Relaxed structures from a DFT study of a vacancy of Y in Y2O3 (Ia-3); on the Y site with 6 O at a mean 2.28 Å

They can include metastable forms, forms that only their symmetry keeps from distorting, and reference structures, such as a clean host or a free molecule. Many lattices were held, and may come from another functional. Learned potentials proposed many of the starting structures, and made any amorphous part.

A supercell with the defect (96 O and 63 Y atoms, charge -2, net moment 1 μB), relaxed in HSE06:
159
Lattice="0 -10.6089 -10.6089 -10.6089 10.6089 0 10.6089 0 -10.6089" pbc="T T T"
O 6.778 -6.686 -20.174
O 9.564 -9.114 -19.827
O 1.385 -1.021 -19.75
Y 7.611 -5.309 -18.57
Y -2.306 0.017 -18.585
Y 5.306 -2.667 -18.193
Y 0.003 2.654 -18.217
O 9.235 -6.348 -17.408
O 3.986 -4.289 -17.387
O 1.268 -3.566 -17.447
O 1.376 1.041 -17.407
O 6.368 -6.81 -17.301
O -1.076 -1.46 -17.313
O 6.826 -3.933 -16.957
O -1.491 1.388 -16.962
O 3.843 -1.381 -16.94
Y -2.703 -2.227 -15.977
Y 7.959 -7.611 -15.913
Y 5.307 -5.316 -15.907
Y 2.626 -3.018 -15.89
Y 0.001 -0.007 -15.921
Y 2.649 2.303 -15.92
O 9.122 -3.928 -14.874
O 1.49 -1.313 -14.879
O -3.801 1.371 -14.868
O 3.839 -6.701 -14.848
O -1.687 -3.844 -14.694
O 4.357 -3.847 -14.522
O -4.275 -1.48 -14.541
O 6.357 -1.476 -14.529
O 1.029 1.508 -14.54
O -1.038 3.818 -14.54
O 3.948 -9.581 -14.401
O 6.704 -6.372 -14.415
O -1.399 -1.079 -14.443
O 3.911 1.055 -14.43
O 1.55 -4.033 -14.198
Y 5.309 -7.961 -13.596
Y 0.082 -2.655 -13.579
Y 3.008 -5.291 -13.265
Y -3 -0.009 -13.255
Y 2.301 0.022 -13.267
Y 7.608 0.028 -13.275
Y -2.307 5.306 -13.262
Y -2.328 -5.448 -13.195
Y -0.004 -7.962 -12.922
Y -5.3 -2.664 -12.911
Y 5.313 -2.654 -12.915
Y -0.006 2.66 -12.912
O 1.394 -6.365 -12.085
O -3.932 -4.279 -12.078
O 6.691 -4.258 -12.099
O -6.671 -1.049 -12.093
O 3.92 -1.034 -12.107
O -1.378 1.035 -12.103
O 1.369 4.269 -12.125
O 4.282 -6.818 -11.965
O -1.054 -3.838 -12.009
O 1.048 -1.469 -11.982
O -4.247 1.471 -11.976
O 6.343 1.51 -11.994
O 4.249 3.825 -11.997
O -1.064 6.806 -12.004
O -3.808 -1.395 -11.655
O 6.788 -1.358 -11.657
O 1.485 1.395 -11.657
O -1.509 3.917 -11.669
O 1.51 -9.248 -11.639
O 3.838 -3.918 -11.634
O -1.468 -6.697 -11.543
Y 2.66 -7.62 -10.61
Y 0.027 -5.308 -10.613
Y -2.647 -3.017 -10.615
Y -7.965 -2.303 -10.611
Y 2.662 -2.302 -10.621
Y -5.297 -0.011 -10.594
Y 0.005 0.012 -10.595
Y 5.294 0.016 -10.619
Y -2.641 2.3 -10.584
Y 7.952 2.293 -10.592
Y 2.63 3.032 -10.599
Y -5.3 5.303 -10.608
Y -0.015 5.315 -10.605
Y 5.285 5.31 -10.598
Y -2.656 7.622 -10.608
O 1.455 6.7 -9.653
O 1.505 -3.921 -9.563
O -1.481 -1.391 -9.569
O -6.788 1.363 -9.557
O 3.797 1.393 -9.569
O -3.831 3.915 -9.58
O -1.511 9.26 -9.584
O 1.004 3.833 -9.286
O 1.053 -6.795 -9.221
O -4.25 -3.815 -9.223
O -6.344 -1.506 -9.219
O 4.261 -1.481 -9.239
O -1.03 1.467 -9.228
O -4.28 6.814 -9.245
O -1.369 -4.263 -9.123
O 1.388 -1.052 -9.128
O -3.916 1.038 -9.104
O 6.667 1.054 -9.12
O -6.691 4.258 -9.116
O 3.915 4.282 -9.139
O -1.398 6.372 -9.135
Y 0.004 -2.651 -8.309
Y -5.308 2.655 -8.3
Y 5.271 2.673 -8.304
Y 0.022 7.956 -8.305
Y 2.309 -5.305 -7.958
Y 2.994 0.005 -7.95
Y -2.988 5.281 -7.955
Y -7.606 -0.03 -7.943
Y -2.28 0.005 -7.939
Y 2.277 5.345 -7.904
Y 0.031 2.708 -7.584
Y -5.315 7.957 -7.627
O -1.54 4.045 -7.003
O -3.911 -1.048 -6.788
O 1.387 0.958 -6.765
O -6.691 6.366 -6.807
O -3.946 9.588 -6.814
O 1.045 -3.818 -6.689
O -1.036 -1.516 -6.682
O -6.361 1.482 -6.688
O 4.276 1.476 -6.687
O -4.351 3.848 -6.687
O 1.716 3.77 -6.575
O 3.814 -1.383 -6.351
O -9.119 3.925 -6.353
O -1.482 1.324 -6.312
O -3.804 6.709 -6.344
Y -0.001 -5.302 -5.306
Y -2.649 -2.302 -5.301
Y -5.298 0.003 -5.307
Y 0.008 0.004 -5.297
Y 5.281 0.016 -5.298
Y 2.643 2.324 -5.324
Y -2.61 3.021 -5.336
Y -5.307 5.313 -5.307
Y -7.961 7.614 -5.305
O -3.842 1.389 -4.27
O -6.822 3.933 -4.269
O 1.501 -1.393 -4.244
O 1.059 1.478 -3.909
O -6.365 6.813 -3.924
O -1.383 -1.055 -3.798
O -3.989 4.294 -3.808
O -9.233 6.348 -3.822
O -1.28 3.614 -3.746
Y -0.002 -2.651 -2.998
Y -5.314 2.664 -3.019
Y 2.314 0.001 -2.65
Y -7.614 5.309 -2.654
O -1.385 1.037 -1.47
O -9.566 9.12 -1.387
O -6.791 6.693 -1.054
Y 0.002 0 -0.005
